Relaxed structures from a DFT study of these cases:
- SiH4 adsorbed on Si0.5Ge0.5(100)-(2×1), with one H on each dimer atom
- the reaction Ge-H* + SiH4 → Ge-SiH3* + H2 on Si0.5Ge0.5(100)-(2×1), with one H on each dimer atom
- the reaction SiH4 → SiH3* + H* (opening one of the surface's Si-Ge bonds) on Si0.5Ge0.5(100)-(2×1), with one H on each dimer atom
- the reaction Si-H* + SiH4 → Si-SiH3* + H2 on Si0.5Ge0.5(100)-(2×1), with one H on each dimer atom

They can include metastable forms and reference structures, such as a clean host or a free molecule. Learned potentials proposed many of the starting structures, and made any amorphous part.

A slab (Ge28H28Si29), relaxed in r2SCAN+rVV10 with the first 32 atoms held:
85
Lattice="11.0667 0 0 0 11.0667 0 0 0 27.5" pbc="T T F"
H 3.598 0.842 6.015
H 9.121 0.841 6.006
H 4.704 1.916 6.021
H 10.257 1.954 6.036
H 0.807 3.582 6.037
H 6.372 3.599 6.017
H 1.93 4.685 6.029
H 7.483 4.721 6.046
H 9.133 6.326 6.044
H 3.584 6.371 6
H 4.724 7.488 6.036
H 10.237 7.505 6.044
H 0.831 9.102 6.049
H 6.342 9.119 6.042
H 1.928 10.234 6.017
H 7.467 10.225 6.018
Ge 2.767 0 6.959
Ge 8.3 0 6.959
Si 0 2.767 6.959
Ge 5.533 2.767 6.959
Ge 2.767 5.533 6.959
Si 8.3 5.533 6.959
Si 0 8.3 6.959
Si 5.533 8.3 6.959
Si 1.383 1.383 8.343
Ge 6.917 1.383 8.343
Si 4.15 4.15 8.343
Ge 9.683 4.15 8.343
Si 1.383 6.917 8.343
Si 6.917 6.917 8.343
Ge 4.15 9.683 8.343
Ge 9.683 9.683 8.343
Si 2.724 2.807 9.675
Si 0.051 5.512 9.703
Ge 5.533 5.534 9.721
Ge 2.753 8.277 9.741
Si 8.258 8.303 9.688
Si 5.55 11.047 9.714
Ge 11.064 0.046 9.76
Ge 8.333 2.741 9.786
Ge 4.118 1.384 10.984
Ge 9.666 6.9 10.986
Si 1.368 4.128 11.137
Si 6.933 4.163 11.058
Si 1.395 9.701 11.054
Si 9.716 1.4 11.229
Ge 4.16 6.917 11.222
Ge 6.906 9.666 11.169
Ge 5.536 2.776 12.363
Si 8.28 5.543 12.354
Ge 11.054 8.324 12.362
Si 2.768 11.056 12.353
Si 0.037 2.765 12.582
Ge 2.728 5.491 12.621
Si 5.535 8.303 12.637
Ge 8.342 11.06 12.633
Si 1.46 1.285 13.821
Si 6.987 6.838 13.838
Si 4.08 9.772 13.832
Ge 6.831 1.438 13.928
Ge 9.631 4.239 13.851
Ge 1.284 6.988 13.932
Si 9.781 9.611 13.908
Ge 4.228 4.074 13.95
Si 5.001 0.449 15.103
Ge 3.267 2.167 15.139
Si 6.067 5.077 15.112
Si 10.511 6.06 15.129
Ge 8.79 7.79 15.113
Ge 2.266 8.879 15.123
Si 0.509 10.592 15.071
Ge 7.777 3.324 15.159
H 2.61 5.379 16.391
H 5.351 0.035 16.494
H 5.729 5.496 16.504
H 10.827 5.671 16.534
H 8.366 8.158 16.543
H 0.164 11.004 16.464
H 2.847 2.487 16.583
H 8.186 2.981 16.601
H 2.671 8.544 16.567
Si 2.437 5.206 17.855
H 1.399 4.181 18.117
H 3.724 4.772 18.449
H 2.02 6.497 18.452

A slab (Ge28H28Si29), relaxed in r2SCAN+rVV10 with the first 32 atoms held:
85
Lattice="11.0667 0 0 0 11.0667 0 0 0 27.5" pbc="T T F"
H 3.598 0.842 6.015
H 9.121 0.841 6.006
H 4.704 1.916 6.021
H 10.257 1.954 6.036
H 0.807 3.582 6.037
H 6.372 3.599 6.017
H 1.93 4.685 6.029
H 7.483 4.721 6.046
H 9.133 6.326 6.044
H 3.584 6.371 6
H 4.724 7.488 6.036
H 10.237 7.505 6.044
H 0.831 9.102 6.049
H 6.342 9.119 6.042
H 1.928 10.234 6.017
H 7.467 10.225 6.018
Ge 2.767 0 6.959
Ge 8.3 0 6.959
Si 0 2.767 6.959
Ge 5.533 2.767 6.959
Ge 2.767 5.533 6.959
Si 8.3 5.533 6.959
Si 0 8.3 6.959
Si 5.533 8.3 6.959
Si 1.383 1.383 8.343
Ge 6.917 1.383 8.343
Si 4.15 4.15 8.343
Ge 9.683 4.15 8.343
Si 1.383 6.917 8.343
Si 6.917 6.917 8.343
Ge 4.15 9.683 8.343
Ge 9.683 9.683 8.343
Si 2.724 2.806 9.674
Si 0.05 5.513 9.703
Ge 5.534 5.534 9.721
Ge 2.753 8.279 9.742
Si 8.258 8.304 9.689
Si 5.551 11.047 9.714
Ge 11.064 0.046 9.761
Ge 8.333 2.739 9.787
Ge 4.119 1.383 10.983
Ge 9.665 6.901 10.986
Si 1.366 4.126 11.134
Si 6.933 4.162 11.059
Si 1.394 9.702 11.056
Si 9.714 1.397 11.232
Ge 4.163 6.92 11.22
Ge 6.91 9.67 11.171
Ge 5.536 2.773 12.363
Si 8.28 5.542 12.355
Ge 11.049 8.327 12.365
Si 2.77 11.056 12.353
Si 0.035 2.763 12.582
Ge 2.727 5.491 12.611
Si 5.54 8.308 12.637
Ge 8.342 11.06 12.645
Si 1.461 1.286 13.82
Si 6.99 6.84 13.837
Si 4.085 9.776 13.832
Ge 6.826 1.44 13.938
Ge 4.223 4.076 13.941
Ge 9.631 4.238 13.852
Ge 1.285 6.984 13.922
Si 9.781 9.608 13.923
Si 4.991 0.457 15.111
Ge 3.257 2.179 15.144
Si 6.057 5.085 15.105
Si 10.525 6.049 15.133
Ge 8.797 7.777 15.121
Ge 2.275 8.867 15.116
Si 0.525 10.582 15.068
Ge 7.766 3.336 15.155
H 8.453 0.141 16.39
H 5.336 0.038 16.501
H 5.714 5.497 16.498
H 10.866 5.651 16.531
H 8.362 8.132 16.55
H 0.214 10.992 16.47
H 2.829 2.522 16.579
H 8.165 3.016 16.605
H 2.673 8.529 16.562
Si 8.669 0.256 17.855
H 9.626 1.352 18.133
H 9.216 10.044 18.368
H 7.373 0.547 18.514

A slab (Ge28H28Si29), relaxed in r2SCAN+rVV10 with the first 32 atoms held:
85
Lattice="11.0667 0 0 0 11.0667 0 0 0 27.5" pbc="T T F"
H 3.598 0.842 6.015
H 9.121 0.841 6.006
H 4.704 1.916 6.021
H 10.257 1.954 6.036
H 0.807 3.582 6.037
H 6.372 3.599 6.017
H 1.93 4.685 6.029
H 7.483 4.721 6.046
H 9.133 6.326 6.044
H 3.584 6.371 6
H 4.724 7.488 6.036
H 10.237 7.505 6.044
H 0.831 9.102 6.049
H 6.342 9.119 6.042
H 1.928 10.234 6.017
H 7.467 10.225 6.018
Ge 2.767 0 6.959
Ge 8.3 0 6.959
Si 0 2.767 6.959
Ge 5.533 2.767 6.959
Ge 2.767 5.533 6.959
Si 8.3 5.533 6.959
Si 0 8.3 6.959
Si 5.533 8.3 6.959
Si 1.383 1.383 8.343
Ge 6.917 1.383 8.343
Si 4.15 4.15 8.343
Ge 9.683 4.15 8.343
Si 1.383 6.917 8.343
Si 6.917 6.917 8.343
Ge 4.15 9.683 8.343
Ge 9.683 9.683 8.343
Si 2.725 2.807 9.674
Si 0.051 5.513 9.703
Ge 5.533 5.534 9.721
Ge 2.754 8.278 9.742
Si 8.258 8.303 9.688
Si 5.55 11.046 9.714
Ge 11.064 0.045 9.76
Ge 8.332 2.74 9.786
Ge 4.118 1.384 10.984
Ge 9.665 6.9 10.985
Si 1.37 4.13 11.135
Si 6.933 4.163 11.059
Si 1.395 9.701 11.055
Si 9.715 1.398 11.229
Ge 4.162 6.919 11.223
Ge 6.904 9.665 11.169
Ge 5.534 2.775 12.364
Si 8.28 5.544 12.354
Ge 11.053 8.323 12.362
Si 2.768 11.057 12.353
Si 0.038 2.766 12.576
Ge 2.731 5.493 12.621
Si 5.536 8.304 12.643
Ge 8.339 11.057 12.633
Si 1.459 1.29 13.816
Ge 9.635 4.239 13.845
Si 6.991 6.837 13.844
Si 4.08 9.777 13.838
Ge 6.828 1.435 13.929
Ge 1.285 6.989 13.931
Si 9.778 9.608 13.908
Ge 4.228 4.075 13.951
Si 4.994 0.457 15.11
Ge 3.257 2.176 15.144
Si 6.078 5.066 15.108
Si 10.521 6.05 15.133
Ge 8.798 7.783 15.12
Ge 2.255 8.888 15.119
Si 0.502 10.6 15.064
Ge 7.786 3.316 15.151
H 2.892 5.682 16.405
H 5.345 0.043 16.5
H 5.757 5.471 16.508
H 10.853 5.645 16.53
H 8.373 8.153 16.549
H 0.159 11.012 16.458
H 2.823 2.512 16.579
H 8.194 2.977 16.595
H 2.646 8.569 16.571
Si 3.08 5.853 17.868
H 4.106 6.89 18.122
H 3.52 4.565 18.455
H 1.794 6.268 18.478

A slab (Ge28H28Si29), relaxed in r2SCAN+rVV10 with the first 32 atoms held:
85
Lattice="11.0667 0 0 0 11.0667 0 0 0 27.5" pbc="T T F"
H 3.598 0.842 6.015
H 9.121 0.841 6.006
H 4.704 1.916 6.021
H 10.257 1.954 6.036
H 0.807 3.582 6.037
H 6.372 3.599 6.017
H 1.93 4.685 6.029
H 7.483 4.721 6.046
H 9.133 6.326 6.044
H 3.584 6.371 6
H 4.724 7.488 6.036
H 10.237 7.505 6.044
H 0.831 9.102 6.049
H 6.342 9.119 6.042
H 1.928 10.234 6.017
H 7.467 10.225 6.018
Ge 2.767 0 6.959
Ge 8.3 0 6.959
Si 0 2.767 6.959
Ge 5.533 2.767 6.959
Ge 2.767 5.533 6.959
Si 8.3 5.533 6.959
Si 0 8.3 6.959
Si 5.533 8.3 6.959
Si 1.383 1.383 8.343
Ge 6.917 1.383 8.343
Si 4.15 4.15 8.343
Ge 9.683 4.15 8.343
Si 1.383 6.917 8.343
Si 6.917 6.917 8.343
Ge 4.15 9.683 8.343
Ge 9.683 9.683 8.343
Si 2.724 2.806 9.674
Si 0.05 5.513 9.703
Ge 5.534 5.533 9.721
Ge 2.753 8.279 9.742
Si 8.258 8.304 9.688
Si 5.551 11.047 9.715
Ge 11.063 0.046 9.761
Ge 8.333 2.74 9.787
Ge 4.118 1.384 10.984
Ge 9.665 6.901 10.986
Si 1.366 4.126 11.134
Si 6.933 4.162 11.059
Si 1.394 9.702 11.056
Si 9.714 1.397 11.232
Ge 4.163 6.919 11.22
Ge 6.909 9.67 11.171
Ge 5.536 2.773 12.364
Si 8.28 5.544 12.354
Ge 11.05 8.327 12.364
Si 2.768 11.057 12.354
Si 0.036 2.762 12.582
Ge 2.728 5.49 12.611
Si 5.54 8.308 12.637
Ge 8.342 11.06 12.645
Si 1.46 1.285 13.823
Ge 9.631 4.239 13.85
Si 6.99 6.841 13.838
Si 4.084 9.776 13.832
Ge 6.827 1.44 13.94
Ge 4.223 4.075 13.942
Ge 1.285 6.983 13.921
Si 9.782 9.607 13.922
Si 4.991 0.456 15.111
Ge 3.257 2.179 15.145
Si 6.057 5.085 15.105
Si 10.525 6.049 15.133
Ge 8.798 7.778 15.121
Ge 2.275 8.867 15.116
Si 0.524 10.581 15.07
Ge 7.768 3.337 15.153
H 8.436 0.158 16.394
H 5.333 0.033 16.5
H 5.715 5.497 16.499
H 10.866 5.65 16.529
H 0.207 10.984 16.472
H 2.83 2.522 16.58
H 8.173 3.021 16.603
H 8.367 8.136 16.551
H 2.673 8.528 16.561
Si 8.575 0.338 17.861
H 9.65 1.316 18.143
H 7.292 0.835 18.414
H 8.915 10.101 18.479

A slab (Ge28H28Si29), relaxed in r2SCAN+rVV10 with the first 32 atoms held:
85
Lattice="11.0667 0 0 0 11.0667 0 0 0 27.5" pbc="T T F"
H 3.598 0.842 6.015
H 9.121 0.841 6.006
H 4.704 1.916 6.021
H 10.257 1.954 6.036
H 0.807 3.582 6.037
H 6.372 3.599 6.017
H 1.93 4.685 6.029
H 7.483 4.721 6.046
H 9.133 6.326 6.044
H 3.584 6.371 6
H 4.724 7.488 6.036
H 10.237 7.505 6.044
H 0.831 9.102 6.049
H 6.342 9.119 6.042
H 1.928 10.234 6.017
H 7.467 10.225 6.018
Ge 2.767 0 6.959
Ge 8.3 0 6.959
Si 0 2.767 6.959
Ge 5.533 2.767 6.959
Ge 2.767 5.533 6.959
Si 8.3 5.533 6.959
Si 0 8.3 6.959
Si 5.533 8.3 6.959
Si 1.383 1.383 8.343
Ge 6.917 1.383 8.343
Si 4.15 4.15 8.343
Ge 9.683 4.15 8.343
Si 1.383 6.917 8.343
Si 6.917 6.917 8.343
Ge 4.15 9.683 8.343
Ge 9.683 9.683 8.343
Si 2.725 2.806 9.674
Si 0.05 5.513 9.703
Ge 5.534 5.534 9.72
Ge 2.754 8.278 9.741
Si 8.258 8.304 9.689
Si 5.55 11.046 9.715
Ge 11.063 0.045 9.76
Ge 8.332 2.739 9.787
Ge 4.119 1.384 10.984
Ge 9.665 6.901 10.986
Si 1.367 4.127 11.134
Si 6.933 4.163 11.058
Si 1.395 9.702 11.055
Si 9.712 1.395 11.23
Ge 4.165 6.921 11.22
Ge 6.907 9.668 11.172
Ge 5.537 2.774 12.364
Si 8.28 5.543 12.354
Ge 11.051 8.327 12.363
Si 2.769 11.056 12.353
Si 0.035 2.761 12.575
Ge 2.731 5.494 12.61
Si 5.539 8.307 12.643
Ge 8.339 11.057 12.645
Si 1.456 1.286 13.816
Ge 9.632 4.234 13.844
Si 6.991 6.837 13.843
Si 4.08 9.777 13.837
Ge 6.826 1.439 13.939
Ge 4.226 4.079 13.941
Ge 1.29 6.987 13.92
Si 9.782 9.606 13.921
Si 4.981 0.467 15.107
Ge 3.249 2.186 15.137
Si 6.065 5.077 15.111
Si 10.533 6.04 15.124
Ge 8.809 7.767 15.117
Ge 2.266 8.875 15.122
Si 0.514 10.592 15.072
Ge 7.778 3.328 15.158
H 8.17 10.957 16.41
H 5.308 0.059 16.505
H 5.72 5.49 16.504
H 10.871 5.642 16.523
H 0.182 11.01 16.466
H 2.823 2.527 16.573
H 8.195 2.996 16.599
H 8.392 8.108 16.556
H 2.666 8.533 16.566
Si 7.998 10.778 17.874
H 6.977 9.737 18.132
H 7.559 0.994 18.472
H 9.291 10.364 18.468

A slab (Ge28H28Si29), relaxed in r2SCAN+rVV10 with the first 32 atoms held:
85
Lattice="11.0667 0 0 0 11.0667 0 0 0 27.5" pbc="T T F"
H 3.598 0.842 6.015
H 9.121 0.841 6.006
H 4.704 1.916 6.021
H 10.257 1.954 6.036
H 0.807 3.582 6.037
H 6.372 3.599 6.017
H 1.93 4.685 6.029
H 7.483 4.721 6.046
H 9.133 6.326 6.044
H 3.584 6.371 6
H 4.724 7.488 6.036
H 10.237 7.505 6.044
H 0.831 9.102 6.049
H 6.342 9.119 6.042
H 1.928 10.234 6.017
H 7.467 10.225 6.018
Ge 2.767 0 6.959
Ge 8.3 0 6.959
Si 0 2.767 6.959
Ge 5.533 2.767 6.959
Ge 2.767 5.533 6.959
Si 8.3 5.533 6.959
Si 0 8.3 6.959
Si 5.533 8.3 6.959
Si 1.383 1.383 8.343
Ge 6.917 1.383 8.343
Si 4.15 4.15 8.343
Ge 9.683 4.15 8.343
Si 1.383 6.917 8.343
Si 6.917 6.917 8.343
Ge 4.15 9.683 8.343
Ge 9.683 9.683 8.343
Si 2.725 2.807 9.675
Si 0.051 5.513 9.703
Ge 5.533 5.534 9.721
Ge 2.754 8.277 9.742
Si 8.257 8.303 9.688
Si 5.55 11.047 9.714
Ge 11.064 0.045 9.76
Ge 8.332 2.74 9.787
Ge 4.118 1.384 10.985
Ge 9.666 6.9 10.985
Si 1.37 4.13 11.136
Si 6.933 4.163 11.059
Si 1.395 9.701 11.055
Si 9.715 1.398 11.229
Ge 4.162 6.918 11.223
Ge 6.904 9.666 11.17
Ge 5.534 2.775 12.365
Si 8.281 5.543 12.354
Ge 11.053 8.324 12.362
Si 2.769 11.056 12.354
Si 0.038 2.766 12.577
Ge 2.73 5.493 12.621
Si 5.536 8.305 12.643
Ge 8.339 11.058 12.634
Si 1.459 1.289 13.816
Ge 9.635 4.239 13.847
Si 6.992 6.838 13.841
Si 4.08 9.776 13.839
Ge 6.827 1.436 13.93
Ge 1.285 6.988 13.931
Si 9.778 9.608 13.908
Ge 4.227 4.075 13.953
Si 4.994 0.456 15.111
Ge 3.256 2.175 15.144
Si 6.077 5.07 15.107
Si 10.522 6.051 15.134
Ge 8.798 7.783 15.12
Ge 2.256 8.885 15.121
Si 0.503 10.598 15.065
Ge 7.784 3.318 15.154
H 2.874 5.628 16.427
H 5.345 0.042 16.502
H 5.758 5.483 16.505
H 10.855 5.65 16.531
H 8.371 8.153 16.548
H 0.16 11.011 16.459
H 2.818 2.507 16.579
H 8.192 2.98 16.597
H 2.645 8.561 16.572
Si 3.127 5.718 17.887
H 4.022 6.866 18.166
H 3.769 4.465 18.351
H 1.837 5.911 18.592

A slab (Ge28H28Si29), relaxed in r2SCAN+rVV10 with the first 32 atoms held:
85
Lattice="11.0667 0 0 0 11.0667 0 0 0 27.5" pbc="T T F"
H 3.598 0.842 6.015
H 9.121 0.841 6.006
H 4.704 1.916 6.021
H 10.257 1.954 6.036
H 0.807 3.582 6.037
H 6.372 3.599 6.017
H 1.93 4.685 6.029
H 7.483 4.721 6.046
H 9.133 6.326 6.044
H 3.584 6.371 6
H 4.724 7.488 6.036
H 10.237 7.505 6.044
H 0.831 9.102 6.049
H 6.342 9.119 6.042
H 1.928 10.234 6.017
H 7.467 10.225 6.018
Ge 2.767 0 6.959
Ge 8.3 0 6.959
Si 0 2.767 6.959
Ge 5.533 2.767 6.959
Ge 2.767 5.533 6.959
Si 8.3 5.533 6.959
Si 0 8.3 6.959
Si 5.533 8.3 6.959
Si 1.383 1.383 8.343
Ge 6.917 1.383 8.343
Si 4.15 4.15 8.343
Ge 9.683 4.15 8.343
Si 1.383 6.917 8.343
Si 6.917 6.917 8.343
Ge 4.15 9.683 8.343
Ge 9.683 9.683 8.343
Si 2.726 2.806 9.674
Si 0.053 5.509 9.705
Ge 5.551 5.528 9.721
Ge 2.731 8.287 9.743
Si 8.256 8.306 9.692
Si 5.55 11.044 9.716
Ge 0.002 0.028 9.759
Ge 8.322 2.763 9.787
Ge 4.117 1.381 10.986
Ge 9.663 6.898 10.985
Si 1.372 4.124 11.135
Si 6.955 4.192 11.106
Si 1.364 9.677 11.101
Si 9.714 1.402 11.182
Ge 4.164 6.925 11.175
Ge 6.907 9.668 11.178
Ge 5.54 2.777 12.366
Si 8.322 5.584 12.426
Ge 11.005 8.284 12.432
Si 2.764 11.048 12.359
Si 0.03 2.731 12.546
Ge 8.358 0.025 12.605
Ge 2.762 5.503 12.578
Si 5.511 8.289 12.616
Si 1.453 1.281 13.817
Ge 9.661 4.187 13.849
Si 4.081 9.769 13.838
Ge 6.833 1.437 13.928
Ge 4.228 4.082 13.94
Si 6.957 6.869 13.869
Ge 1.329 6.96 13.924
Si 9.751 9.648 13.93
Si 4.99 0.461 15.104
Ge 3.254 2.184 15.133
Si 6.066 5.073 15.123
Ge 2.267 8.871 15.129
Si 0.51 10.591 15.084
Ge 7.782 3.317 15.166
Si 0.011 5.493 15.241
Ge 8.129 8.463 15.236
H 7.036 9.551 15.389
H 0.907 4.582 16.011
H 10.26 6.242 16.232
H 5.321 0.069 16.505
H 5.716 5.466 16.52
H 0.177 11.009 16.478
H 2.831 2.522 16.571
H 8.182 2.978 16.611
H 2.665 8.534 16.575
Si 8.631 7.908 17.499
H 8.334 6.484 17.794
H 10.051 8.194 17.822
H 7.767 8.762 18.355

A slab (Ge28H26Si29), relaxed in r2SCAN+rVV10 with the first 32 atoms held:
83
Lattice="11.0667 0 0 0 11.0667 0 0 0 27.5" pbc="T T F"
H 3.598 0.842 6.015
H 9.121 0.841 6.006
H 4.704 1.916 6.021
H 10.257 1.954 6.036
H 0.807 3.582 6.037
H 6.372 3.599 6.017
H 1.93 4.685 6.029
H 7.483 4.721 6.046
H 9.133 6.326 6.044
H 3.584 6.371 6
H 4.724 7.488 6.036
H 10.237 7.505 6.044
H 0.831 9.102 6.049
H 6.342 9.119 6.042
H 1.928 10.234 6.017
H 7.467 10.225 6.018
Ge 2.767 0 6.959
Ge 8.3 0 6.959
Si 0 2.767 6.959
Ge 5.533 2.767 6.959
Ge 2.767 5.533 6.959
Si 8.3 5.533 6.959
Si 0 8.3 6.959
Si 5.533 8.3 6.959
Si 1.383 1.383 8.343
Ge 6.917 1.383 8.343
Si 4.15 4.15 8.343
Ge 9.683 4.15 8.343
Si 1.383 6.917 8.343
Si 6.917 6.917 8.343
Ge 4.15 9.683 8.343
Ge 9.683 9.683 8.343
Si 2.723 2.807 9.674
Si 0.05 5.512 9.703
Ge 5.534 5.534 9.72
Ge 2.754 8.278 9.742
Si 8.258 8.303 9.689
Si 5.55 11.046 9.714
Ge 11.065 0.045 9.76
Ge 8.333 2.74 9.787
Ge 4.115 1.382 10.982
Ge 9.665 6.899 10.987
Si 1.366 4.127 11.136
Si 6.934 4.163 11.059
Si 1.396 9.702 11.056
Si 9.716 1.397 11.23
Ge 4.164 6.92 11.221
Ge 6.907 9.667 11.171
Ge 5.531 2.776 12.357
Si 8.28 5.543 12.358
Ge 11.051 8.326 12.362
Si 2.769 11.056 12.356
Si 0.037 2.762 12.583
Ge 2.73 5.491 12.612
Si 5.54 8.305 12.642
Ge 8.342 11.059 12.638
Si 1.461 1.285 13.824
Si 6.993 6.838 13.846
Si 4.085 9.776 13.837
Ge 6.828 1.446 13.922
Ge 4.226 4.074 13.944
Ge 9.63 4.236 13.853
Ge 1.287 6.986 13.922
Si 9.783 9.608 13.916
Si 4.999 0.459 15.108
Ge 3.261 2.178 15.146
Si 6.069 5.071 15.106
Si 10.528 6.05 15.133
Ge 8.802 7.78 15.124
Ge 2.269 8.873 15.12
Si 0.515 10.588 15.073
Ge 7.781 3.317 15.179
H 5.354 0.045 16.498
H 5.723 5.481 16.5
H 10.876 5.657 16.53
H 0.18 10.993 16.47
H 2.834 2.521 16.582
H 8.377 8.148 16.554
H 2.666 8.53 16.565
H 9.218 1.544 17.417
Si 8.332 2.736 17.412
H 9.023 3.859 18.094
H 7.086 2.415 18.153

A slab (Ge28H26Si29), relaxed in r2SCAN+rVV10 with the first 32 atoms held:
83
Lattice="11.0667 0 0 0 11.0667 0 0 0 27.5" pbc="T T F"
H 3.598 0.842 6.015
H 9.121 0.841 6.006
H 4.704 1.916 6.021
H 10.257 1.954 6.036
H 0.807 3.582 6.037
H 6.372 3.599 6.017
H 1.93 4.685 6.029
H 7.483 4.721 6.046
H 9.133 6.326 6.044
H 3.584 6.371 6
H 4.724 7.488 6.036
H 10.237 7.505 6.044
H 0.831 9.102 6.049
H 6.342 9.119 6.042
H 1.928 10.234 6.017
H 7.467 10.225 6.018
Ge 2.767 0 6.959
Ge 8.3 0 6.959
Si 0 2.767 6.959
Ge 5.533 2.767 6.959
Ge 2.767 5.533 6.959
Si 8.3 5.533 6.959
Si 0 8.3 6.959
Si 5.533 8.3 6.959
Si 1.383 1.383 8.343
Ge 6.917 1.383 8.343
Si 4.15 4.15 8.343
Ge 9.683 4.15 8.343
Si 1.383 6.917 8.343
Si 6.917 6.917 8.343
Ge 4.15 9.683 8.343
Ge 9.683 9.683 8.343
Si 2.723 2.808 9.675
Si 0.049 5.512 9.704
Ge 5.534 5.533 9.721
Ge 2.753 8.277 9.743
Si 8.26 8.303 9.689
Si 5.549 11.047 9.715
Ge 11.065 0.045 9.761
Ge 8.332 2.739 9.787
Ge 4.116 1.384 10.985
Ge 9.665 6.901 10.988
Si 1.365 4.126 11.136
Si 6.934 4.162 11.061
Si 1.395 9.701 11.058
Si 9.716 1.398 11.231
Ge 4.165 6.92 11.222
Ge 6.908 9.666 11.17
Ge 5.533 2.776 12.363
Si 8.281 5.543 12.359
Ge 11.053 8.325 12.366
Si 2.769 11.057 12.359
Si 0.036 2.762 12.586
Ge 2.731 5.49 12.614
Si 5.54 8.305 12.643
Ge 8.343 11.057 12.64
Si 1.459 1.285 13.829
Si 6.993 6.838 13.849
Si 4.086 9.776 13.841
Ge 6.83 1.443 13.929
Ge 4.225 4.075 13.95
Ge 9.629 4.237 13.854
Ge 1.289 6.986 13.926
Si 9.784 9.605 13.92
Si 4.999 0.459 15.115
Si 6.068 5.071 15.112
Si 10.528 6.049 15.135
Ge 8.802 7.778 15.128
Ge 2.27 8.873 15.125
Si 0.515 10.587 15.079
Ge 3.26 2.177 15.152
Ge 7.781 3.318 15.185
H 5.351 0.044 16.504
H 5.724 5.482 16.506
H 10.874 5.658 16.534
H 0.177 10.991 16.475
H 2.836 2.518 16.589
H 8.376 8.144 16.559
H 2.667 8.532 16.571
H 9.469 1.761 17.403
Si 8.393 2.785 17.413
H 8.888 3.998 18.112
H 7.22 2.252 18.152

A slab (Ge28H26Si29), relaxed in r2SCAN+rVV10 with the first 32 atoms held:
83
Lattice="11.0667 0 0 0 11.0667 0 0 0 27.5" pbc="T T F"
H 3.598 0.842 6.015
H 9.121 0.841 6.006
H 4.704 1.916 6.021
H 10.257 1.954 6.036
H 0.807 3.582 6.037
H 6.372 3.599 6.017
H 1.93 4.685 6.029
H 7.483 4.721 6.046
H 9.133 6.326 6.044
H 3.584 6.371 6
H 4.724 7.488 6.036
H 10.237 7.505 6.044
H 0.831 9.102 6.049
H 6.342 9.119 6.042
H 1.928 10.234 6.017
H 7.467 10.225 6.018
Ge 2.767 0 6.959
Ge 8.3 0 6.959
Si 0 2.767 6.959
Ge 5.533 2.767 6.959
Ge 2.767 5.533 6.959
Si 8.3 5.533 6.959
Si 0 8.3 6.959
Si 5.533 8.3 6.959
Si 1.383 1.383 8.343
Ge 6.917 1.383 8.343
Si 4.15 4.15 8.343
Ge 9.683 4.15 8.343
Si 1.383 6.917 8.343
Si 6.917 6.917 8.343
Ge 4.15 9.683 8.343
Ge 9.683 9.683 8.343
Si 2.725 2.806 9.675
Si 0.05 5.51 9.701
Ge 5.533 5.534 9.721
Ge 2.753 8.279 9.742
Si 8.258 8.303 9.689
Si 5.55 11.046 9.714
Ge 11.064 0.046 9.761
Ge 8.333 2.741 9.787
Ge 4.119 1.383 10.985
Ge 9.663 6.895 10.983
Si 1.366 4.126 11.136
Si 6.934 4.163 11.06
Si 1.395 9.702 11.056
Si 9.715 1.4 11.231
Ge 4.163 6.921 11.221
Ge 6.907 9.668 11.17
Ge 5.537 2.773 12.364
Si 8.279 5.543 12.358
Ge 11.051 8.32 12.355
Si 2.768 11.058 12.357
Si 0.034 2.765 12.584
Ge 2.729 5.492 12.611
Si 5.537 8.308 12.641
Ge 8.34 11.061 12.638
Si 1.458 1.287 13.824
Si 6.991 6.842 13.843
Si 4.083 9.78 13.838
Ge 6.829 1.44 13.938
Ge 4.226 4.077 13.94
Ge 9.63 4.239 13.856
Ge 1.283 6.985 13.923
Si 9.786 9.606 13.902
Si 4.992 0.461 15.115
Ge 3.258 2.184 15.144
Si 6.061 5.081 15.109
Si 10.523 6.053 15.136
Ge 8.799 7.788 15.12
Ge 2.263 8.876 15.115
Si 0.505 10.592 15.078
Ge 7.771 3.33 15.163
H 5.34 0.046 16.506
H 5.713 5.493 16.501
H 10.865 5.657 16.534
H 8.371 8.16 16.547
H 2.837 2.537 16.579
H 8.17 2.998 16.609
H 2.656 8.539 16.564
Si 10.994 0.086 17.27
H 9.89 1.084 17.274
H 1.092 0.654 17.996
H 10.535 9.932 17.984
